Relaxed structures from a DFT study of CH2CH adsorbed on Al/Co-terminated CoAl(110)

They can include metastable forms and reference structures, such as a clean host or a free molecule. Learned potentials proposed many of the starting structures, and made any amorphous part.

A slab (Al32C2Co32H3), relaxed in rev-vdW-DF2 with the first 32 atoms held:
69
Lattice="9.8332 0 0 -3.2777 9.2708 0 0 0 22.5" pbc="T T F"
Al 0 0 6
Co 2.458 0 6
Al 4.917 0 6
Co 7.375 0 6
Co -0.819 2.318 6
Al 1.639 2.318 6
Co 4.097 2.318 6
Al 6.555 2.318 6
Al -1.639 4.635 6
Co 0.819 4.635 6
Al 3.278 4.635 6
Co 5.736 4.635 6
Co -2.458 6.953 6
Al 0 6.953 6
Co 2.458 6.953 6
Al 4.917 6.953 6
Co 0.819 1.159 8.007
Al 3.278 1.159 8.007
Co 5.736 1.159 8.007
Al 8.194 1.159 8.007
Al 0 3.477 8.007
Co 2.458 3.477 8.007
Al 4.917 3.477 8.007
Co 7.375 3.477 8.007
Co -0.819 5.794 8.007
Al 1.639 5.794 8.007
Co 4.097 5.794 8.007
Al 6.555 5.794 8.007
Al -1.639 8.112 8.007
Co 0.819 8.112 8.007
Al 3.278 8.112 8.007
Co 5.736 8.112 8.007
Co 2.442 0.004 10.011
Al 4.917 0.001 10.004
Al 9.827 0.001 10.022
Co -0.811 2.316 10.005
Co 4.088 2.319 9.998
Al 6.542 2.327 10.013
Al -1.638 4.639 9.998
Co 0.828 4.623 9.997
Al 3.279 4.637 10.02
Co 5.732 4.647 9.997
Al 0.015 6.943 10.016
Co -2.459 6.958 10.001
Co 2.469 6.955 10.001
Al 4.918 6.954 10.028
Co 4.1 9.261 9.994
Al 1.635 2.308 10.053
Co 5.707 1.149 11.933
Co 7.382 3.523 11.921
Co -0.828 5.755 11.928
Co 0.861 8.13 11.929
Al 8.11 1.222 12.047
Co 2.471 3.492 11.956
Co 4.098 5.799 11.953
Co 5.769 8.19 12.036
Co 0.766 1.075 12.085
Al 3.266 1.158 12.123
Al 0.005 3.453 12.132
Al 4.934 3.477 12.132
Al 1.627 5.805 12.133
Al 6.553 5.827 12.145
Al -1.55 8.052 12.076
Al 3.309 8.126 12.163
C -2.985 8.916 13.479
C 0.091 0.961 14.027
H -2.223 8.344 14.072
H 8.899 1.298 14.258
H 0.798 1.352 14.77

A slab (Al32C2Co32H3), relaxed in rev-vdW-DF2 with the first 32 atoms held:
69
Lattice="9.8332 0 0 -3.2777 9.2708 0 0 0 22.5" pbc="T T F"
Al 0 0 6
Co 2.458 0 6
Al 4.917 0 6
Co 7.375 0 6
Co -0.819 2.318 6
Al 1.639 2.318 6
Co 4.097 2.318 6
Al 6.555 2.318 6
Al -1.639 4.635 6
Co 0.819 4.635 6
Al 3.278 4.635 6
Co 5.736 4.635 6
Co -2.458 6.953 6
Al 0 6.953 6
Co 2.458 6.953 6
Al 4.917 6.953 6
Co 0.819 1.159 8.007
Al 3.278 1.159 8.007
Co 5.736 1.159 8.007
Al 8.194 1.159 8.007
Al 0 3.477 8.007
Co 2.458 3.477 8.007
Al 4.917 3.477 8.007
Co 7.375 3.477 8.007
Co -0.819 5.794 8.007
Al 1.639 5.794 8.007
Co 4.097 5.794 8.007
Al 6.555 5.794 8.007
Al -1.639 8.112 8.007
Co 0.819 8.112 8.007
Al 3.278 8.112 8.007
Co 5.736 8.112 8.007
Co 2.455 0.005 9.994
Co -0.81 2.313 9.992
Al 1.644 2.319 10.04
Co 4.089 2.317 9.999
Al 6.567 2.309 10.011
Al -1.633 4.633 9.995
Co 0.844 4.643 10.026
Al 3.277 4.629 10.019
Co 5.731 4.644 10.003
Co 2.463 6.929 10.036
Al -0.007 6.959 10.02
Al 4.917 6.951 10.035
Co 7.369 6.952 9.995
Al -3.274 9.267 10.015
Al 1.643 9.267 9.995
Co 4.106 9.264 9.992
Co 0.815 1.135 11.948
Co 5.745 1.119 11.924
Co 7.417 3.482 11.926
Co -0.855 5.764 11.922
Co 5.753 8.12 11.948
Co 0.833 8.161 11.921
Co 4.123 5.688 12.033
Al 3.289 1.156 12.141
Al 8.192 1.16 12.137
Al 5.022 3.397 12.064
Al 0.021 3.471 12.082
Co 2.563 3.458 12.06
Al 6.559 5.786 12.133
Al -1.617 8.094 12.132
Al 3.292 8.108 12.096
Al 1.517 5.888 12.214
C 2.827 4.961 13.396
H 3.884 5.433 13.688
C 2.572 3.789 14.149
H 1.577 3.601 14.562
H 3.378 3.309 14.72

A slab (Al32C2Co32H3), relaxed in rev-vdW-DF2 with the first 32 atoms held:
69
Lattice="9.8332 0 0 -3.2777 9.2708 0 0 0 22.5" pbc="T T F"
Al 0 0 6
Co 2.458 0 6
Al 4.917 0 6
Co 7.375 0 6
Co -0.819 2.318 6
Al 1.639 2.318 6
Co 4.097 2.318 6
Al 6.555 2.318 6
Al -1.639 4.635 6
Co 0.819 4.635 6
Al 3.278 4.635 6
Co 5.736 4.635 6
Co -2.458 6.953 6
Al 0 6.953 6
Co 2.458 6.953 6
Al 4.917 6.953 6
Co 0.819 1.159 8.007
Al 3.278 1.159 8.007
Co 5.736 1.159 8.007
Al 8.194 1.159 8.007
Al 0 3.477 8.007
Co 2.458 3.477 8.007
Al 4.917 3.477 8.007
Co 7.375 3.477 8.007
Co -0.819 5.794 8.007
Al 1.639 5.794 8.007
Co 4.097 5.794 8.007
Al 6.555 5.794 8.007
Al -1.639 8.112 8.007
Co 0.819 8.112 8.007
Al 3.278 8.112 8.007
Co 5.736 8.112 8.007
Co 2.452 0.01 9.997
Co -0.809 2.313 9.996
Al 1.64 2.323 10.041
Co 4.089 2.325 10.012
Al 6.568 2.309 10.02
Al -1.636 4.633 9.994
Co 0.837 4.644 10.022
Al 3.286 4.637 10
Co 5.74 4.64 9.995
Co 2.451 6.941 10.011
Al 4.911 6.944 10.038
Al -0.015 6.963 10.023
Co 7.364 6.953 9.999
Al 1.64 9.269 9.995
Co 4.102 9.26 9.997
Al 6.554 9.266 10.014
Co 0.81 1.131 11.948
Co 5.734 1.105 11.93
Co 7.429 3.493 11.932
Co -0.868 5.757 11.923
Co 0.837 8.162 11.926
Co 2.549 3.532 12.024
Co 4.052 5.648 12.017
Co 5.746 8.115 11.953
Al 3.278 1.173 12.136
Al 8.181 1.16 12.136
Al 5.037 3.409 12.092
Al 0.035 3.47 12.111
Al -1.618 8.09 12.13
Al 3.296 8.062 12.12
Al 6.519 5.786 12.159
Al 1.522 5.882 12.186
C 2.964 4.909 13.432
H 2.759 3.701 13.618
C 2.382 5.509 14.53
H 2.633 6.533 14.816
H 1.739 4.952 15.22

A slab (Al32C2Co32H3), relaxed in rev-vdW-DF2 with the first 32 atoms held:
69
Lattice="9.8332 0 0 -3.2777 9.2708 0 0 0 22.5" pbc="T T F"
Al 0 0 6
Co 2.458 0 6
Al 4.917 0 6
Co 7.375 0 6
Co -0.819 2.318 6
Al 1.639 2.318 6
Co 4.097 2.318 6
Al 6.555 2.318 6
Al -1.639 4.635 6
Co 0.819 4.635 6
Al 3.278 4.635 6
Co 5.736 4.635 6
Co -2.458 6.953 6
Al 0 6.953 6
Co 2.458 6.953 6
Al 4.917 6.953 6
Co 0.819 1.159 8.007
Al 3.278 1.159 8.007
Co 5.736 1.159 8.007
Al 8.194 1.159 8.007
Al 0 3.477 8.007
Co 2.458 3.477 8.007
Al 4.917 3.477 8.007
Co 7.375 3.477 8.007
Co -0.819 5.794 8.007
Al 1.639 5.794 8.007
Co 4.097 5.794 8.007
Al 6.555 5.794 8.007
Al -1.639 8.112 8.007
Co 0.819 8.112 8.007
Al 3.278 8.112 8.007
Co 5.736 8.112 8.007
Al 4.923 -0.001 10.022
Co 7.372 0.01 9.994
Al 1.624 2.328 10.016
Co 4.098 2.313 10.001
Al 6.554 2.318 10.027
Co 9.004 2.316 10.001
Co 0.811 4.647 9.997
Al 3.277 4.632 9.998
Co 5.74 4.624 9.997
Al 8.193 4.634 10.02
Al 4.93 6.944 10.013
Co -2.449 6.952 9.999
Co 2.45 6.955 10.005
Al -3.278 9.27 10.004
Co -0.803 9.266 10.012
Al 0.004 6.964 10.054
Co 0.778 1.141 11.929
Co 2.467 3.516 11.928
Co 4.091 5.748 11.921
Co 5.764 8.122 11.933
Co 5.703 1.083 12.035
Co 7.374 3.472 11.953
Co -0.832 5.778 11.956
Al 3.362 8.049 12.048
Al 3.189 1.219 12.077
Al 4.919 3.444 12.145
Al 0.011 3.465 12.133
Al 1.634 5.819 12.131
Al 6.539 5.794 12.132
Al -1.626 8.113 12.124
Co 0.875 8.198 12.087
Al 8.163 1.145 12.164
C 4.628 0.358 13.48
C 1.56 8.313 14.026
H 3.868 0.929 14.075
H 2.587 7.982 14.254
H 0.859 7.918 14.774

A slab (Al32C2Co32H3), relaxed in rev-vdW-DF2 with the first 32 atoms held:
69
Lattice="9.8332 0 0 -3.2777 9.2708 0 0 0 22.5" pbc="T T F"
Al 0 0 6
Co 2.458 0 6
Al 4.917 0 6
Co 7.375 0 6
Co -0.819 2.318 6
Al 1.639 2.318 6
Co 4.097 2.318 6
Al 6.555 2.318 6
Al -1.639 4.635 6
Co 0.819 4.635 6
Al 3.278 4.635 6
Co 5.736 4.635 6
Co -2.458 6.953 6
Al 0 6.953 6
Co 2.458 6.953 6
Al 4.917 6.953 6
Co 0.819 1.159 8.007
Al 3.278 1.159 8.007
Co 5.736 1.159 8.007
Al 8.194 1.159 8.007
Al 0 3.477 8.007
Co 2.458 3.477 8.007
Al 4.917 3.477 8.007
Co 7.375 3.477 8.007
Co -0.819 5.794 8.007
Al 1.639 5.794 8.007
Co 4.097 5.794 8.007
Al 6.555 5.794 8.007
Al -1.639 8.112 8.007
Co 0.819 8.112 8.007
Al 3.278 8.112 8.007
Co 5.736 8.112 8.007
Co 2.454 0.016 10.017
Co -0.811 2.304 10.016
Al 1.637 2.321 10.039
Co 4.08 2.318 10.012
Al 6.552 2.316 10.006
Co 0.835 4.638 9.999
Al 3.282 4.645 10.021
Co 5.734 4.638 9.991
Al 8.191 4.638 10.017
Al -0.001 6.955 10.002
Co 2.461 6.951 9.995
Al 4.915 6.953 10.009
Co 7.369 6.954 9.991
Al 1.644 9.267 10.013
Co 4.101 9.267 9.995
Al 6.555 9.267 10.037
Co 5.732 1.174 11.926
Co 7.342 3.468 11.934
Co -0.826 5.83 11.932
Co 4.106 5.817 11.942
Co 0.802 8.095 11.922
Co 5.71 8.087 11.943
Co 0.798 1.203 12.031
Co 2.395 3.501 12.023
Al 8.171 1.153 12.129
Al -0.06 3.542 12.082
Al 4.894 3.48 12.093
Al 6.559 5.786 12.14
Al -1.655 8.115 12.097
Al 3.253 8.124 12.137
Al 3.302 1.123 12.155
Al 1.634 5.807 12.153
H 0.663 1.538 13.651
C 2.595 2.652 13.704
C 1.835 1.488 13.87
H 3.327 2.892 14.492
H 1.977 0.804 14.719
